Relaxed structures: Im-3m Na(110) on I41/amd ScVO4(100)

10 cells of Na(110) on 3 of ScVO4(100), with [3-31] along [01-1]; the film is strained by +1.3% and −0.8% in the plane and +0.1% along its normal. The learned potential PET-MAD placed the film on the substrate, for up to three pairs of terminations. DFT then relaxed up to 6 Å on each side of the interface, with the rest of the substrate held and the rest of the film rigid, and the same atoms of each slab alone.

The interface (Na40O144Sc36V36), relaxed in r2SCAN+rVV10:
256
Lattice="6.1175 6.7749 0 -12.2351 6.7749 0 0 0 43.2" pbc="T T F"
O -1.219 3.384 6.723
O -6.421 6.774 6.726
O -0.304 6.774 6.726
O 5.814 6.774 6.726
O -7.336 10.158 6.723
O -1.219 10.158 6.723
O 1.122 2.09 7.823
O -4.995 4.68 7.82
O 1.123 4.68 7.82
O -8.762 5.478 7.822
O -2.645 5.478 7.822
O 3.473 5.478 7.822
O -8.763 8.066 7.826
O -2.646 8.066 7.826
O 3.472 8.066 7.826
O -4.995 8.865 7.823
O 1.122 8.865 7.823
O -4.995 11.454 7.82
V -0.019 3.385 7.87
V -7.621 6.772 7.874
V -1.504 6.772 7.874
V 4.614 6.772 7.874
V -6.136 10.16 7.87
V -0.019 10.16 7.87
Sc -2.989 3.385 8.046
Sc -10.767 6.772 8.043
Sc -4.65 6.772 8.043
Sc 1.468 6.772 8.043
Sc -9.107 10.159 8.046
Sc -2.989 10.159 8.046
O -1.071 3.386 9.254
O -6.57 6.769 9.256
O -0.453 6.769 9.256
O 5.665 6.769 9.256
O -7.188 10.161 9.254
O -1.071 10.161 9.254
O -3.48 3.387 10.041
O 2.638 3.387 10.041
O -10.282 6.771 10.042
O -4.165 6.771 10.042
O 1.953 6.771 10.042
O -3.48 10.162 10.041
O -1.97 1.305 11.343
O 0.444 2.082 11.344
V -4.587 3.386 11.344
Sc -1.507 3.388 11.318
V 1.531 3.386 11.344
O -5.677 4.69 11.345
O 0.441 4.69 11.345
O -8.088 5.47 11.348
O -1.971 5.47 11.348
O 4.147 5.469 11.348
V -9.175 6.775 11.344
Sc -6.133 6.774 11.319
V -3.058 6.775 11.344
Sc -0.016 6.773 11.319
V 3.06 6.775 11.344
Sc 6.102 6.773 11.319
O -8.088 8.08 11.343
O -1.97 8.08 11.343
O -5.674 8.857 11.344
O 0.444 8.857 11.344
Sc -7.624 10.163 11.318
V -4.587 10.161 11.344
Sc -1.507 10.163 11.318
O -5.677 11.465 11.345
O -3.495 3.387 12.641
O 2.622 3.387 12.641
O -10.269 6.775 12.641
O -4.152 6.775 12.641
O 1.966 6.775 12.641
O -3.495 10.162 12.641
O -1.093 3.387 13.411
O -6.554 6.775 13.411
O -0.437 6.775 13.411
O 5.681 6.775 13.411
O -7.21 10.162 13.411
O -1.093 10.162 13.411
O 1.093 2.079 14.72
V -6.118 3.387 14.72
Sc -3.059 3.387 14.72
V 0 3.387 14.72
Sc 3.059 3.387 14.72
O -5.025 4.696 14.72
O 1.093 4.696 14.72
O -8.74 5.466 14.72
O -2.622 5.466 14.72
O 3.495 5.466 14.72
Sc -10.706 6.775 14.72
V -7.647 6.775 14.72
Sc -4.588 6.775 14.72
V -1.529 6.775 14.72
Sc 1.529 6.775 14.72
V 4.588 6.775 14.72
O -8.74 8.084 14.72
O -2.622 8.084 14.72
O 3.495 8.084 14.72
O -5.025 8.854 14.72
O 1.093 8.854 14.72
V -6.117 10.162 14.72
Sc -3.059 10.162 14.72
O -5.025 11.471 14.72
O -1.093 3.387 16.029
O -6.554 6.775 16.029
O -0.437 6.775 16.029
O 5.681 6.775 16.029
O -7.21 10.162 16.029
O -1.093 10.162 16.029
O -3.495 3.387 16.799
O 2.622 3.387 16.799
O -10.269 6.775 16.799
O -4.152 6.775 16.799
O 1.966 6.775 16.799
O -3.495 10.162 16.799
Sc 0 0 18.107
O -1.966 1.309 18.107
O 0.437 2.079 18.107
V -4.588 3.387 18.107
Sc -1.529 3.387 18.107
V 1.529 3.387 18.107
O -5.681 4.696 18.107
O 0.437 4.696 18.107
O -8.083 5.466 18.107
O -1.966 5.466 18.107
O 4.152 5.466 18.107
V -9.176 6.775 18.107
Sc -6.117 6.775 18.107
V -3.059 6.775 18.107
Sc 0 6.775 18.107
V 3.059 6.775 18.107
O -8.083 8.084 18.107
O -1.966 8.084 18.107
O -5.681 8.854 18.107
O 0.437 8.854 18.107
Sc -7.647 10.162 18.107
V -4.588 10.162 18.107
Sc -1.529 10.162 18.107
O -5.681 11.471 18.107
O -3.495 3.387 19.416
O 2.622 3.387 19.416
O -10.269 6.775 19.416
O -4.152 6.775 19.416
O 1.966 6.775 19.416
O -3.495 10.162 19.416
O -1.093 3.387 20.186
O -6.554 6.775 20.186
O -0.437 6.775 20.186
O 5.681 6.775 20.186
O -7.21 10.162 20.186
O -1.093 10.162 20.186
O 1.106 2.077 21.502
V -6.111 3.386 21.48
Sc -3.093 3.385 21.486
V 0.017 3.385 21.465
Sc 3.045 3.391 21.476
O -5.017 4.691 21.512
O 1.108 4.693 21.51
O -8.747 5.474 21.515
O -2.636 5.459 21.492
O 3.48 5.472 21.51
Sc -10.669 6.779 21.488
V -7.652 6.779 21.481
Sc -4.574 6.774 21.476
V -1.552 6.77 21.463
Sc 1.543 6.774 21.475
V 4.572 6.779 21.464
O -8.745 8.085 21.514
O -2.635 8.082 21.505
O 3.483 8.087 21.502
O -5.012 8.858 21.506
O 1.099 8.854 21.512
V -6.095 10.17 21.463
Sc -3.074 10.167 21.476
O -5.009 11.481 21.492
O -1.088 3.383 22.796
O -6.557 6.78 22.812
O -0.45 6.757 22.79
O 5.68 6.782 22.793
O -7.197 10.187 22.79
O -1.087 10.161 22.812
O 2.657 3.344 23.625
O -4.148 6.726 23.603
O 1.929 6.821 23.623
O -3.496 10.221 23.605
O -3.481 3.371 23.657
O -10.284 6.799 23.666
Sc -1.564 3.374 24.705
Sc -12.21 6.798 24.703
Sc 0.025 6.772 24.707
Sc -7.671 10.171 24.707
Sc -6.062 6.793 24.751
Sc -1.582 10.154 24.75
V -3.082 6.747 24.949
V -4.564 3.375 25.007
V 1.581 3.383 24.968
O 0.491 4.721 25.044
O 4.101 5.448 25.039
V -9.196 6.793 25.012
V 3.008 6.784 24.965
O -1.97 8.067 24.989
O -5.676 8.884 24.988
V -4.562 10.202 24.951
O -1.937 1.3 25.091
O 0.411 2.091 25.104
O -5.698 4.69 25.107
O -8.059 5.48 25.105
O -1.89 5.461 25.129
O -5.75 11.491 25.134
O -8.005 8.078 25.162
O 0.364 8.864 25.164
O -4.266 6.776 26.215
O -3.381 10.174 26.218
O 2.703 3.292 26.293
O -3.426 3.446 26.326
O -10.31 6.725 26.345
O 1.893 6.878 26.294
Na -2.624 1.616 27.486
Na 1.095 1.779 27.489
Na -5.014 5.045 27.507
Na -1.848 5.015 27.515
Na -8.733 5.125 27.511
Na 0.325 8.303 27.539
Na -7.98 8.638 27.535
Na -5.775 11.927 27.517
Na 2.303 5.086 27.645
Na -3.816 8.473 27.653
Na -0.161 3.416 30.48
Na -6.293 6.811 30.451
Na 4.792 6.798 30.475
Na -1.313 10.169 30.452
Na -3.808 3.39 30.616
Na -9.916 6.818 30.617
Na -2.531 6.797 30.615
Na -5.065 10.182 30.623
Na 1.076 6.765 30.662
Na -8.672 10.22 30.658
Na -2.573 1.721 33.457
Na 1.098 1.721 33.457
Na -8.69 5.108 33.457
Na -5.02 5.108 33.457
Na -1.349 5.108 33.457
Na 2.321 5.108 33.457
Na -7.467 8.495 33.457
Na -3.796 8.495 33.457
Na -0.126 8.495 33.457
Na -6.243 11.883 33.457
Na -3.796 3.418 36.416
Na -0.126 3.418 36.416
Na -9.914 6.806 36.416
Na -6.243 6.806 36.416
Na -2.573 6.806 36.416
Na 1.098 6.806 36.416
Na 4.768 6.806 36.416
Na -8.69 10.193 36.416
Na -5.02 10.193 36.416
Na -1.349 10.193 36.416

The strained slab of Im-3m Na(110) alone (Na40), relaxed in r2SCAN+rVV10:
40
Lattice="6.1175 6.7749 0 -12.2351 6.7749 0 0 0 22.4" pbc="T T F"
Na -2.554 1.726 6.798
Na 1.11 1.732 6.799
Na -8.737 5.085 6.791
Na -5.056 5.098 6.804
Na -1.344 5.106 6.814
Na 2.325 5.117 6.84
Na -7.476 8.478 6.814
Na -3.813 8.47 6.801
Na -0.146 8.484 6.821
Na -6.251 11.865 6.813
Na -3.788 3.416 9.699
Na -0.138 3.407 9.715
Na -9.911 6.803 9.715
Na -6.244 6.801 9.719
Na -2.568 6.809 9.715
Na 1.082 6.803 9.733
Na 4.78 6.816 9.717
Na -8.691 10.207 9.721
Na -5.018 10.2 9.72
Na -1.363 10.203 9.712
Na -2.575 1.73 12.65
Na 1.095 1.73 12.65
Na -8.693 5.117 12.65
Na -5.022 5.117 12.65
Na -1.352 5.117 12.65
Na 2.319 5.117 12.65
Na -7.469 8.505 12.65
Na -3.799 8.505 12.65
Na -0.128 8.505 12.65
Na -6.246 11.892 12.65
Na -3.798 3.427 15.609
Na -0.128 3.427 15.609
Na -9.916 6.815 15.609
Na -6.245 6.815 15.609
Na -2.575 6.815 15.609
Na 1.096 6.815 15.609
Na 4.766 6.815 15.609
Na -8.692 10.202 15.609
Na -5.022 10.202 15.609
Na -1.351 10.202 15.609
